Relaxed point defects in CsLa3P2Se2 (R-3m)

Each is one defect in a periodic cell, named by the atoms that it adds and removes. Nearby atoms may have rearranged, and its site needn't be the most stable one. Unless it was free, the lattice is the bulk crystal's, which may come from another functional.

La in place of one Cs atom (Cs6La22P14Se14, charge +2), relaxed in r2SCAN:
56
Lattice="-10.9244 3.7843 0 -2.1849 11.3529 0 -2.1849 -1.2614 -15.4483" pbc="T T T"
La -4.367 10.106 -15.292
Se -13.116 4.813 -13.206
Se -6.369 8.94 -13.188
Se -13.314 12.732 -13.201
Se -6.568 1.258 -12.814
Se -4.369 5.036 -12.814
Se -8.741 5.059 -12.819
Se -10.93 8.833 -12.801
La -10.924 3.785 -11.246
La -6.561 3.787 -11.183
La -13.117 7.593 -11.196
La -8.751 7.56 -11.205
La -4.376 7.569 -11.248
La -10.912 11.354 -11.203
La -6.555 11.353 -11.247
P -8.778 2.503 -9.482
P -4.343 2.506 -9.483
P -10.932 6.3 -9.505
P -6.552 6.349 -9.477
P -13.115 10.101 -9.49
P -8.736 10.092 -9.498
P -4.37 10.091 -9.518
La -6.555 1.263 -7.717
La -2.181 1.253 -7.72
La -8.756 5.034 -7.706
La -4.372 5.046 -7.715
La -10.928 8.83 -7.713
La -6.545 8.844 -7.733
La -13.122 12.629 -7.717
P -6.563 3.783 -5.967
P -2.177 3.778 -5.968
P -8.745 7.531 -5.988
P -4.378 7.576 -5.958
P -10.95 11.378 -5.983
P -6.524 11.37 -5.979
P -10.928 3.789 -5.946
La -8.739 10.09 -4.275
La -8.759 2.537 -4.17
La -4.362 2.516 -4.238
La -10.922 6.294 -4.17
La -6.564 6.308 -4.241
La -2.183 6.32 -4.241
La -4.359 10.097 -4.178
Se -4.372 5.048 -2.671
Se -10.928 8.847 -2.643
Se -6.563 8.817 -2.644
Se -8.725 12.616 -2.648
Se -2.033 1.17 -2.296
Se -8.913 4.948 -2.265
Se -2.186 8.995 -2.31
Cs -6.405 3.788 -0.018
Cs -2.264 3.916 -0.022
Cs -4.442 7.448 -0.02
Cs -8.664 7.706 -0.013
Cs -10.852 11.227 -0.016
Cs -6.708 11.353 -0.013

Se in place of one P atom (Cs16La48P31Se33, charge +1), relaxed in r2SCAN:
128
Lattice="-17.479 0 0 -8.7395 -15.1372 0 -8.7395 5.0457 15.4483" pbc="T T T"
Cs -10.916 -11.352 -0.002
Cs -13.105 -7.566 0.004
Cs -8.739 -7.565 0.002
Cs -4.373 -7.566 0.004
Cs -10.921 -3.786 0.002
Cs -6.557 -3.785 0.002
Cs -8.738 -0.005 0.004
Cs -4.366 -0.007 -0.001
Cs 0 0 0.001
Se -26.217 -12.634 2.639
Se -21.83 -12.605 2.597
Se -17.478 -12.613 2.612
Se -13.125 -12.605 2.598
Se -24.031 -8.836 2.618
Se -19.661 -8.831 2.611
Se -15.294 -8.832 2.612
Se -10.925 -8.836 2.618
Se -17.477 -5.067 2.598
Se -21.842 -5.045 2.618
Se -13.113 -5.045 2.618
Se -8.738 -5.046 2.616
Se -19.645 -1.253 2.638
Se -15.308 -1.253 2.638
Se -10.927 -1.259 2.617
Se -6.549 -1.258 2.619
La -17.475 -2.602 4.217
La -19.73 1.3 4.219
La -15.224 1.3 4.217
La -26.217 -10.087 4.258
La -21.838 -10.079 4.258
La -17.479 -10.091 4.257
La -13.117 -10.08 4.258
La -24.033 -6.307 4.251
La -19.669 -6.321 4.258
La -15.286 -6.323 4.257
La -10.922 -6.307 4.251
La -21.851 -2.525 4.258
La -13.103 -2.525 4.258
La -8.739 -2.524 4.251
La -10.908 1.262 4.257
La -6.568 1.264 4.259
P -28.399 -11.366 5.997
P -24.037 -11.367 5.996
P -19.664 -11.354 6
P -15.293 -11.354 6
P -26.218 -7.569 6
P -21.848 -7.569 6.001
P -17.478 -7.568 6
P -13.108 -7.569 6.001
P -24.032 -3.784 6
P -19.653 -3.774 5.996
P -15.301 -3.777 5.996
P -10.924 -3.785 6
P -21.835 0.003 5.997
Se -17.477 -0.001 5.991
P -13.121 0.003 5.996
P -8.739 -0.001 6.001
La -24.03 -8.822 7.726
La -19.662 -8.831 7.729
La -15.295 -8.831 7.729
La -10.926 -8.823 7.726
La -21.854 -5.052 7.727
La -17.478 -5.05 7.731
La -13.103 -5.052 7.727
La -8.739 -5.045 7.725
La -10.916 -1.263 7.727
La -6.563 -1.263 7.727
La -13.105 2.525 7.73
La -8.739 2.525 7.73
La -4.373 2.526 7.73
La -26.218 -12.546 7.769
La -19.723 -1.296 7.77
La -15.232 -1.298 7.768
P -21.851 -10.09 9.449
P -17.478 -10.09 9.449
P -13.106 -10.09 9.449
P -24.032 -6.308 9.448
P -19.665 -6.305 9.449
P -15.291 -6.305 9.449
P -10.925 -6.307 9.449
P -17.477 -2.511 9.434
P -8.739 -2.52 9.449
P -19.653 1.256 9.433
P -15.302 1.256 9.434
P -10.925 1.259 9.449
P -6.553 1.259 9.449
P -26.217 -10.088 9.451
P -21.85 -2.523 9.451
P -13.105 -2.524 9.452
La -24.026 -11.35 11.205
La -19.662 -11.352 11.196
La -15.296 -11.352 11.196
La -28.41 -11.349 11.205
La -26.219 -7.563 11.2
La -21.847 -7.569 11.199
La -17.479 -7.57 11.196
La -13.111 -7.57 11.199
La -24.039 -3.787 11.2
La -19.663 -3.792 11.205
La -15.294 -3.792 11.205
La -10.919 -3.788 11.2
La -21.856 0.004 11.205
La -17.478 0 11.196
La -13.103 0.005 11.205
La -8.74 0.003 11.199
Se -28.401 -8.829 12.836
Se -24.036 -8.829 12.836
Se -19.663 -8.83 12.838
Se -15.295 -8.83 12.838
Se -26.218 -5.045 12.838
Se -21.85 -5.042 12.836
Se -17.479 -5.043 12.837
Se -13.108 -5.043 12.836
Se -24.033 -1.263 12.836
Se -19.666 -1.261 12.831
Se -15.292 -1.262 12.832
Se -10.925 -1.263 12.836
Se -21.847 2.523 12.836
Se -17.479 2.526 12.831
Se -13.11 2.523 12.837
Se -8.739 2.525 12.838
Cs -28.396 -6.303 15.443
Cs -24.039 -6.303 15.442
Cs -15.301 -6.307 15.446
Cs -26.218 -2.531 15.443
Cs -24.028 1.268 15.446
Cs -10.928 1.268 15.446
Cs -21.852 5.039 15.446

P in place of one Se atom (Cs16La48P33Se31, charge -1), relaxed in r2SCAN:
128
Lattice="-17.479 0 0 -8.7395 -15.1372 0 -8.7395 5.0457 15.4483" pbc="T T T"
Cs -19.667 -11.354 0
Cs -15.292 -11.354 0
Cs -10.924 -11.349 -0.001
Cs -17.48 -7.566 0
Cs -13.101 -7.564 0
Cs -4.378 -7.564 -0.001
Cs -8.739 -7.518 0.049
Cs -10.884 -3.808 0.049
Cs -6.597 -3.81 0.049
Cs -13.106 -0.002 -0.002
Cs -8.74 -0.01 0
Se -26.218 -12.621 2.61
Se -21.846 -12.614 2.614
Se -17.478 -12.612 2.606
Se -13.112 -12.613 2.615
Se -24.026 -8.861 2.597
Se -10.932 -8.859 2.597
Se -19.661 -8.832 2.606
Se -15.295 -8.834 2.607
Se -17.479 -5.05 2.614
Se -21.818 -5.038 2.597
Se -13.139 -5.039 2.597
Se -19.658 -1.26 2.611
Se -15.299 -1.26 2.61
Se -10.945 -1.241 2.597
Se -6.534 -1.24 2.598
P -8.74 -5.047 2.744
La -26.218 -10.084 4.246
La -24.092 -6.272 4.182
La -10.864 -6.272 4.184
La -8.739 -2.593 4.184
La -21.855 -2.526 4.246
La -13.103 -2.526 4.246
La -21.85 -10.082 4.257
La -17.48 -10.091 4.257
La -13.103 -10.081 4.257
La -19.673 -6.31 4.257
La -15.286 -6.31 4.255
La -17.478 -2.527 4.255
La -19.666 1.263 4.255
La -15.291 1.263 4.254
La -10.917 1.256 4.256
La -6.561 1.255 4.256
P -28.403 -11.357 5.999
P -24.034 -11.356 5.997
P -19.663 -11.353 6
P -15.296 -11.352 5.999
P -26.219 -7.593 6.013
P -21.839 -7.577 6.008
P -17.48 -7.571 6
P -13.123 -7.576 6.011
P -24.013 -3.773 6.012
P -19.662 -3.783 5.997
P -15.297 -3.784 5.998
P -10.947 -3.772 6.014
P -21.847 0.001 5.998
P -17.479 -0.001 6
P -13.112 0.001 5.997
P -8.741 0.013 6.009
La -26.218 -12.612 7.723
La -24.036 -8.819 7.705
La -19.667 -8.828 7.722
La -15.291 -8.828 7.722
La -10.922 -8.819 7.704
La -21.86 -5.049 7.705
La -17.479 -5.046 7.722
La -13.099 -5.049 7.704
La -8.739 -5.045 7.688
La -19.666 -1.263 7.723
La -15.292 -1.263 7.723
La -10.917 -1.269 7.705
La -6.562 -1.269 7.704
La -13.109 2.523 7.722
La -8.739 2.519 7.722
La -4.37 2.523 7.722
P -24.037 -6.305 9.445
P -10.922 -6.305 9.446
P -8.739 -2.526 9.446
P -26.219 -10.095 9.454
P -21.85 -10.095 9.454
P -17.48 -10.091 9.459
P -13.108 -10.095 9.454
P -19.662 -6.304 9.453
P -15.297 -6.304 9.454
P -21.846 -2.521 9.454
P -17.479 -2.522 9.451
P -13.113 -2.52 9.455
P -19.663 1.261 9.45
P -15.295 1.261 9.451
P -10.928 1.263 9.453
P -6.551 1.262 9.452
La -28.402 -11.351 11.193
La -24.036 -11.351 11.192
La -19.668 -11.356 11.192
La -15.291 -11.355 11.192
La -26.218 -7.568 11.181
La -21.852 -7.567 11.184
La -17.48 -7.563 11.192
La -13.107 -7.567 11.183
La -24.036 -3.787 11.182
La -19.667 -3.783 11.193
La -15.292 -3.784 11.193
La -10.923 -3.785 11.18
La -21.85 -0.003 11.193
La -17.479 0 11.199
La -13.108 -0.003 11.192
La -8.739 -0.005 11.181
Se -28.403 -8.825 12.836
Se -24.036 -8.825 12.837
Se -19.669 -8.828 12.835
Se -15.292 -8.827 12.835
Se -26.22 -5.046 12.835
Se -21.854 -5.046 12.837
Se -17.481 -5.037 12.844
Se -13.106 -5.046 12.836
Se -24.037 -1.265 12.835
Se -19.664 -1.26 12.839
Se -15.296 -1.26 12.839
Se -10.922 -1.265 12.836
Se -21.843 2.519 12.844
Se -17.48 2.522 12.839
Se -13.118 2.52 12.844
Se -8.74 2.518 12.835
Cs -15.295 -6.303 15.446
Cs -24.031 1.26 15.446
Cs -10.928 1.26 15.446
Cs -13.113 5.043 15.447
Cs -8.74 5.045 15.445
